Relaxed structures: Cmcm NbB(010) on P42/mnm MgF2(100)

4 cells of NbB(010) on 3 of MgF2(100), with [101] along [010]; the film is strained by +2.0% and −2.1% in the plane and +0.2% along its normal. The learned potential PET-MAD placed the film on the substrate, for up to three pairs of terminations. DFT then relaxed up to 6 Å on each side of the interface, with the rest of the substrate held and the rest of the film rigid, and the same atoms of each slab alone.

The interface (24 B, 48 F, 24 Mg and 24 Nb atoms), relaxed in r2SCAN+rVV10:
120
Lattice="0 4.5863 0 -9.08 0 0 0 0 44.8" pbc="T T F"
F -6.054 1.638 6.825
F -3.028 1.638 6.825
F -0.001 1.638 6.825
Mg -7.567 2.237 7.807
Mg -4.541 2.237 7.807
Mg -1.514 2.237 7.807
F -6.054 3.308 8.654
F -3.027 3.308 8.654
F 0 3.308 8.654
F -7.567 0.953 9.267
F -4.541 0.953 9.267
F -1.514 0.953 9.267
Mg -6.054 0.003 10.144
Mg -3.027 0.003 10.144
Mg -0.001 0.003 10.144
F -7.567 3.659 11.033
F -4.54 3.659 11.033
F -1.514 3.659 11.033
F -6.053 1.375 11.554
F -3.027 1.375 11.554
F 0 1.375 11.554
Mg -7.567 2.293 12.454
Mg -4.54 2.293 12.454
Mg -1.513 2.293 12.454
F -6.053 3.198 13.359
F -3.027 3.198 13.359
F 0 3.198 13.359
F -7.567 0.905 13.843
F -4.54 0.905 13.843
F -1.513 0.905 13.843
Mg -6.053 0 14.747
Mg -3.027 0 14.747
Mg 0 0 14.747
F -7.567 3.682 15.652
F -4.54 3.682 15.652
F -1.513 3.682 15.652
F -6.053 1.388 16.136
F -3.027 1.388 16.136
F 0 1.388 16.136
Mg -7.567 2.293 17.041
Mg -4.54 2.293 17.041
Mg -1.513 2.293 17.041
F -6.053 3.198 17.945
F -3.027 3.198 17.945
F 0 3.198 17.945
F -7.567 0.905 18.429
F -4.54 0.905 18.429
F -1.513 0.905 18.429
Mg -6.053 0 19.334
Mg -3.027 0 19.334
Mg 0 0 19.334
F -7.559 3.674 20.241
F -4.546 3.674 20.247
F -1.515 3.671 20.236
F -9.073 1.374 20.738
F -3.041 1.376 20.744
F -6.05 1.385 20.758
Mg -1.518 2.281 21.625
Mg -7.552 2.303 21.651
Mg -4.553 2.308 21.668
F -9.077 3.206 22.495
F -3.029 3.213 22.523
F -6.059 3.236 22.612
F -1.513 0.886 23.038
F -7.592 0.926 23.068
F -4.524 0.932 23.091
Mg -2.987 4.548 23.944
Mg -0.038 4.532 23.9
Mg -6.063 0.112 24.047
F -1.486 3.335 24.727
F -7.592 3.715 24.905
F -4.554 3.712 24.923
Nb -1.508 2.193 26.692
Nb -8.265 0.095 26.837
Nb -6.049 2.316 26.818
Nb -3.804 0.069 26.852
B -1.507 0.017 27.601
B -6.041 0.06 27.611
B -8.312 2.323 27.585
B -3.766 2.313 27.602
B -0.38 3.464 28.506
B -7.174 1.196 28.596
B -2.624 1.183 28.583
B -4.909 3.464 28.568
Nb -0.376 1.183 29.341
Nb -7.184 3.479 29.342
Nb -2.629 3.476 29.334
Nb -4.902 1.173 29.35
Nb -7.179 1.182 31.191
Nb -2.635 1.179 31.191
Nb -4.905 3.475 31.188
Nb -0.365 3.476 31.187
B -4.906 1.181 31.932
B -0.366 1.181 31.932
B -7.176 3.474 31.932
B -2.636 3.474 31.932
B -8.312 0.035 32.967
B -3.772 0.035 32.967
B -6.042 2.329 32.967
B -1.502 2.329 32.967
Nb -6.042 0.035 33.716
Nb -1.502 0.035 33.716
Nb -8.312 2.329 33.716
Nb -3.772 2.329 33.716
Nb -8.31 0.034 35.532
Nb -3.77 0.034 35.532
Nb -6.04 2.327 35.532
Nb -1.5 2.327 35.532
B -6.041 0.034 36.284
B -1.501 0.034 36.284
B -8.311 2.328 36.284
B -3.771 2.328 36.284
B -7.176 1.179 37.288
B -2.636 1.179 37.288
B -4.906 3.473 37.288
B -0.366 3.473 37.288
Nb -4.905 1.182 38.019
Nb -0.365 1.182 38.019
Nb -7.175 3.475 38.019
Nb -2.635 3.475 38.019

The strained slab of Cmcm NbB(010) alone (24 B and 24 Nb atoms), relaxed in r2SCAN+rVV10:
48
Lattice="0 4.5863 0 -9.08 0 0 0 0 25.6" pbc="T T F"
Nb -8.319 0.047 7.184
Nb -3.779 0.047 7.184
Nb -6.048 2.34 7.184
Nb -1.508 2.34 7.184
B -6.049 0.047 7.939
B -1.509 0.047 7.939
B -8.319 2.34 7.939
B -3.779 2.34 7.939
B -7.184 1.193 8.905
B -2.643 1.193 8.905
B -4.913 3.486 8.905
B -0.373 3.486 8.905
Nb -4.914 1.194 9.685
Nb -0.374 1.194 9.685
Nb -7.184 3.486 9.685
Nb -2.644 3.486 9.685
Nb -7.184 1.193 11.547
Nb -2.643 1.193 11.547
Nb -4.913 3.486 11.547
Nb -0.373 3.486 11.547
B -4.913 1.193 12.284
B -0.373 1.193 12.284
B -7.184 3.486 12.284
B -2.643 3.486 12.284
B -8.319 0.047 13.318
B -3.779 0.047 13.318
B -6.049 2.341 13.318
B -1.509 2.341 13.318
Nb -6.049 0.047 14.068
Nb -1.509 0.047 14.068
Nb -8.319 2.341 14.068
Nb -3.779 2.341 14.068
Nb -8.317 0.046 15.884
Nb -3.777 0.046 15.884
Nb -6.047 2.339 15.884
Nb -1.507 2.339 15.884
B -6.048 0.046 16.635
B -1.508 0.046 16.635
B -8.318 2.34 16.635
B -3.778 2.34 16.635
B -7.183 1.191 17.64
B -2.643 1.191 17.64
B -4.913 3.485 17.64
B -0.373 3.485 17.64
Nb -4.912 1.194 18.371
Nb -0.372 1.194 18.371
Nb -7.182 3.487 18.371
Nb -2.642 3.487 18.371
